Relaxed structures: Fm-3m CaSe(100) on Fm-3m Mg2Sn(111)

8 cells of CaSe(100) on 7 of Mg2Sn(111), with [01-1] along [1-21]; the film is strained by −0.4% and −1.5% in the plane and +0.5% along its normal. The learned potential PET-MAD placed the film on the substrate, for up to three pairs of terminations. DFT then relaxed up to 6 Å on each side of the interface, with the rest of the substrate held and the rest of the film rigid, and the same atoms of each slab alone.

The interface (56 Ca, 84 Mg, 56 Se and 42 Sn atoms), relaxed in r2SCAN+rVV10:
238
Lattice="0 8.2516 0 -16.6743 -4.1258 0 0 0 56" pbc="T T F"
Mg -14.29 -0.001 7.233
Mg -9.526 -0.001 7.233
Mg -4.762 -0.001 7.233
Mg -16.672 4.125 7.233
Mg -11.908 4.125 7.233
Mg -7.144 4.125 7.233
Mg -2.38 4.125 7.233
Sn -14.293 -2.752 7.883
Sn -11.911 1.374 7.883
Sn -7.146 1.374 7.883
Sn -2.382 1.374 7.883
Sn -9.528 5.5 7.883
Sn -4.764 5.5 7.883
Sn 0 5.5 7.883
Mg -16.671 -1.377 8.972
Mg -11.907 -1.377 8.972
Mg -7.143 -1.377 8.972
Mg -14.289 2.749 8.972
Mg -9.525 2.749 8.972
Mg -4.761 2.749 8.972
Mg -2.379 6.875 8.972
Mg -14.289 -2.752 10.856
Mg -16.671 1.374 10.856
Mg -11.907 1.374 10.856
Mg -7.143 1.374 10.856
Mg -2.379 1.374 10.856
Mg -9.525 5.5 10.856
Mg -4.761 5.5 10.856
Sn -11.91 -1.375 11.862
Sn -7.146 -1.375 11.862
Sn -14.292 2.751 11.862
Sn -9.528 2.75 11.862
Sn -4.764 2.751 11.862
Sn 0 2.75 11.862
Sn -2.382 6.876 11.862
Mg -14.292 0 12.834
Mg -9.528 0 12.834
Mg -4.764 0 12.834
Mg 0 0 12.834
Mg -11.91 4.126 12.834
Mg -7.146 4.126 12.834
Mg -2.382 4.126 12.834
Mg -11.91 -1.375 14.779
Mg -7.146 -1.375 14.779
Mg -14.292 2.751 14.779
Mg -9.528 2.75 14.779
Mg -4.764 2.751 14.779
Mg 0 2.75 14.779
Mg -2.382 6.876 14.779
Sn -14.292 0 15.752
Sn -9.528 0 15.752
Sn -4.764 0 15.752
Sn 0 0 15.752
Sn -11.91 4.126 15.752
Sn -7.146 4.126 15.752
Sn -2.382 4.126 15.752
Mg -14.292 -2.751 16.724
Mg -11.91 1.375 16.724
Mg -7.146 1.375 16.724
Mg -2.382 1.375 16.724
Mg -9.528 5.501 16.724
Mg -4.764 5.501 16.724
Mg 0 5.501 16.724
Mg -14.292 0 18.669
Mg -9.528 0 18.669
Mg -4.764 0 18.669
Mg 0 0 18.669
Mg -11.91 4.126 18.669
Mg -7.146 4.126 18.669
Mg -2.382 4.126 18.669
Sn -14.292 -2.751 19.641
Sn -11.91 1.375 19.641
Sn -7.146 1.375 19.641
Sn -2.382 1.375 19.641
Sn -9.528 5.501 19.641
Sn -4.764 5.501 19.641
Sn 0 5.501 19.641
Mg -11.91 -1.375 20.614
Mg -7.146 -1.375 20.614
Mg -14.292 2.751 20.614
Mg -9.528 2.75 20.614
Mg -4.764 2.751 20.614
Mg 0 2.75 20.614
Mg -2.382 6.876 20.614
Mg -14.292 -2.751 22.559
Mg -11.91 1.375 22.559
Mg -7.146 1.375 22.559
Mg -2.382 1.375 22.559
Mg -9.528 5.501 22.559
Mg -4.764 5.501 22.559
Mg 0 5.501 22.559
Sn -11.91 -1.375 23.531
Sn -7.146 -1.375 23.531
Sn -14.292 2.751 23.531
Sn -9.528 2.75 23.531
Sn -4.764 2.751 23.531
Sn 0 2.75 23.531
Sn -2.382 6.876 23.531
Mg -9.502 -0.004 24.531
Mg -4.74 -0.001 24.519
Mg -16.663 4.121 24.523
Mg -11.923 4.122 24.523
Mg -7.171 4.125 24.519
Mg -2.407 4.122 24.534
Mg -14.29 0 24.565
Mg -7.123 -1.337 26.41
Mg -14.29 2.783 26.444
Mg -9.53 2.789 26.411
Mg -4.787 2.79 26.413
Mg -2.386 6.916 26.414
Mg -11.906 -1.33 26.451
Mg -0.003 2.792 26.453
Sn -16.636 -4.091 27.47
Sn -9.395 0.047 27.475
Sn -4.652 0.039 27.463
Sn -11.958 4.161 27.469
Sn -7.265 4.165 27.462
Sn -2.509 4.174 27.482
Sn -14.282 0.074 27.561
Mg -11.734 1.471 28.232
Mg -0.144 5.591 28.2
Mg -14.3 -2.684 28.325
Mg -6.936 1.472 28.28
Mg -2.265 1.455 28.303
Mg -9.659 5.584 28.299
Mg -4.98 5.598 28.279
Se -10.147 -2.481 30.937
Ca -8.164 -0.405 30.896
Ca -3.924 -0.399 30.885
Se -6.064 1.647 30.891
Se -1.829 1.645 30.943
Se -10.267 1.668 30.896
Ca -16.402 3.73 30.931
Ca -12.255 3.733 30.93
Ca -8.048 3.727 30.88
Ca -3.812 3.72 30.905
Se -5.91 5.774 30.886
Se -1.722 5.799 30.911
Se -14.329 -2.485 30.982
Ca -16.35 -0.404 30.995
Ca -12.318 -0.407 30.99
Se -14.333 1.701 31.03
Ca -14.328 -2.48 33.941
Ca -10.149 -2.474 33.913
Se -16.412 -0.419 33.905
Se -12.244 -0.418 33.902
Se -8.08 -0.407 33.859
Se -3.912 -0.4 33.867
Ca -14.329 1.677 33.915
Ca -10.178 1.667 33.874
Ca -6.006 1.657 33.879
Ca -1.831 1.651 33.917
Se -16.419 3.742 33.912
Se -12.235 3.741 33.909
Se -8.07 3.724 33.862
Se -3.902 3.718 33.863
Ca -5.975 5.784 33.876
Ca -1.805 5.795 33.877
Se -14.328 -2.464 36.854
Se -10.159 -2.464 36.854
Ca -16.412 -0.401 36.854
Ca -12.243 -0.401 36.854
Ca -8.075 -0.401 36.854
Ca -3.906 -0.401 36.854
Se -14.328 1.662 36.854
Se -10.159 1.662 36.854
Se -5.99 1.662 36.854
Se -1.822 1.662 36.854
Ca -16.412 3.725 36.854
Ca -12.243 3.725 36.854
Ca -8.075 3.725 36.854
Ca -3.906 3.725 36.854
Se -5.99 5.788 36.854
Se -1.822 5.788 36.854
Ca -14.328 -2.464 39.831
Ca -10.159 -2.464 39.831
Se -16.412 -0.401 39.831
Se -12.243 -0.401 39.831
Se -8.075 -0.401 39.831
Se -3.906 -0.401 39.831
Ca -14.328 1.662 39.831
Ca -10.159 1.662 39.831
Ca -5.99 1.662 39.831
Ca -1.822 1.662 39.831
Se -16.412 3.725 39.831
Se -12.243 3.725 39.831
Se -8.075 3.725 39.831
Se -3.906 3.725 39.831
Ca -5.99 5.788 39.831
Ca -1.822 5.788 39.831
Se -14.328 -2.464 42.807
Se -10.159 -2.464 42.807
Ca -16.412 -0.401 42.807
Ca -12.243 -0.401 42.807
Ca -8.075 -0.401 42.807
Ca -3.906 -0.401 42.807
Se -14.328 1.662 42.807
Se -10.159 1.662 42.807
Se -5.99 1.662 42.807
Se -1.822 1.662 42.807
Ca -16.412 3.725 42.807
Ca -12.243 3.725 42.807
Ca -8.075 3.725 42.807
Ca -3.906 3.725 42.807
Se -5.99 5.788 42.807
Se -1.822 5.788 42.807
Ca -14.324 -2.462 45.792
Ca -10.156 -2.462 45.792
Se -16.412 -0.401 45.754
Se -12.243 -0.401 45.754
Se -8.075 -0.401 45.754
Se -3.906 -0.401 45.754
Ca -14.324 1.664 45.792
Ca -10.156 1.664 45.792
Ca -5.987 1.664 45.792
Ca -1.819 1.664 45.792
Se -16.412 3.725 45.754
Se -12.243 3.725 45.754
Se -8.075 3.725 45.754
Se -3.906 3.725 45.754
Ca -5.987 5.789 45.792
Ca -1.819 5.789 45.792
Ca -16.411 -0.401 48.659
Ca -12.242 -0.401 48.659
Ca -8.074 -0.401 48.659
Ca -3.905 -0.401 48.659
Ca -16.411 3.725 48.659
Ca -12.242 3.725 48.659
Ca -8.074 3.725 48.659
Ca -3.905 3.725 48.659
Se -14.327 -2.464 48.775
Se -10.158 -2.464 48.775
Se -14.327 1.661 48.775
Se -10.158 1.661 48.775
Se -5.99 1.661 48.775
Se -1.821 1.661 48.775
Se -5.99 5.787 48.775
Se -1.821 5.787 48.775

The strained slab of Fm-3m CaSe(100) alone (56 Ca and 56 Se atoms), relaxed in r2SCAN+rVV10:
112
Lattice="0 8.2516 0 -16.6743 -4.1258 0 0 0 32" pbc="T T F"
Se -14.329 -2.466 7.059
Se -10.161 -2.466 7.058
Se -14.329 1.659 7.058
Se -10.159 1.658 7.058
Se -5.992 1.658 7.058
Se -1.823 1.659 7.062
Se -5.992 5.786 7.059
Se -1.821 5.784 7.058
Ca -16.412 -0.404 7.173
Ca -12.244 -0.404 7.173
Ca -8.074 -0.402 7.172
Ca -3.906 -0.405 7.175
Ca -16.412 3.721 7.174
Ca -12.245 3.722 7.173
Ca -8.075 3.723 7.173
Ca -3.907 3.722 7.174
Ca -14.328 -2.466 10.034
Ca -10.161 -2.467 10.034
Ca -14.329 1.66 10.034
Ca -10.16 1.657 10.034
Ca -5.992 1.66 10.035
Ca -1.823 1.661 10.032
Ca -5.992 5.786 10.034
Ca -1.823 5.785 10.035
Se -16.414 -0.402 10.075
Se -12.244 -0.403 10.075
Se -8.076 -0.402 10.076
Se -3.908 -0.404 10.077
Se -16.414 3.723 10.075
Se -12.245 3.723 10.076
Se -8.077 3.723 10.075
Se -3.907 3.723 10.075
Se -14.327 -2.465 13.021
Se -10.159 -2.465 13.021
Ca -16.412 -0.402 13.021
Ca -12.243 -0.402 13.021
Ca -8.074 -0.402 13.021
Ca -3.906 -0.402 13.021
Se -14.327 1.661 13.021
Se -10.159 1.661 13.021
Se -5.99 1.661 13.021
Se -1.821 1.661 13.021
Ca -16.412 3.723 13.021
Ca -12.243 3.723 13.021
Ca -8.074 3.723 13.021
Ca -3.906 3.723 13.021
Se -5.99 5.786 13.021
Se -1.821 5.786 13.021
Ca -14.327 -2.465 15.998
Ca -10.159 -2.465 15.998
Se -16.412 -0.402 15.998
Se -12.243 -0.402 15.998
Se -8.074 -0.402 15.998
Se -3.906 -0.402 15.998
Ca -14.327 1.661 15.998
Ca -10.159 1.661 15.998
Ca -5.99 1.661 15.998
Ca -1.821 1.661 15.998
Se -16.412 3.723 15.998
Se -12.243 3.723 15.998
Se -8.074 3.723 15.998
Se -3.906 3.723 15.998
Ca -5.99 5.786 15.998
Ca -1.821 5.786 15.998
Se -14.327 -2.465 18.974
Se -10.159 -2.465 18.974
Ca -16.412 -0.402 18.974
Ca -12.243 -0.402 18.974
Ca -8.074 -0.402 18.974
Ca -3.906 -0.402 18.974
Se -14.327 1.661 18.974
Se -10.159 1.661 18.974
Se -5.99 1.661 18.974
Se -1.821 1.661 18.974
Ca -16.412 3.723 18.974
Ca -12.243 3.723 18.974
Ca -8.074 3.723 18.974
Ca -3.906 3.723 18.974
Se -5.99 5.786 18.974
Se -1.821 5.786 18.974
Se -16.412 -0.402 21.921
Se -12.243 -0.402 21.921
Se -8.075 -0.402 21.921
Se -3.906 -0.402 21.921
Se -16.412 3.724 21.921
Se -12.243 3.724 21.921
Se -8.075 3.724 21.921
Se -3.906 3.724 21.921
Ca -14.324 -2.463 21.959
Ca -10.155 -2.463 21.959
Ca -14.324 1.662 21.959
Ca -10.155 1.662 21.959
Ca -5.987 1.662 21.959
Ca -1.818 1.662 21.959
Ca -5.987 5.788 21.959
Ca -1.818 5.788 21.959
Ca -16.411 -0.402 24.826
Ca -12.242 -0.402 24.826
Ca -8.074 -0.402 24.826
Ca -3.905 -0.402 24.826
Ca -16.411 3.723 24.826
Ca -12.242 3.723 24.826
Ca -8.074 3.723 24.826
Ca -3.905 3.723 24.826
Se -14.326 -2.466 24.942
Se -10.158 -2.466 24.942
Se -14.326 1.66 24.942
Se -10.158 1.66 24.942
Se -5.989 1.66 24.942
Se -1.821 1.66 24.942
Se -5.989 5.786 24.942
Se -1.821 5.786 24.942
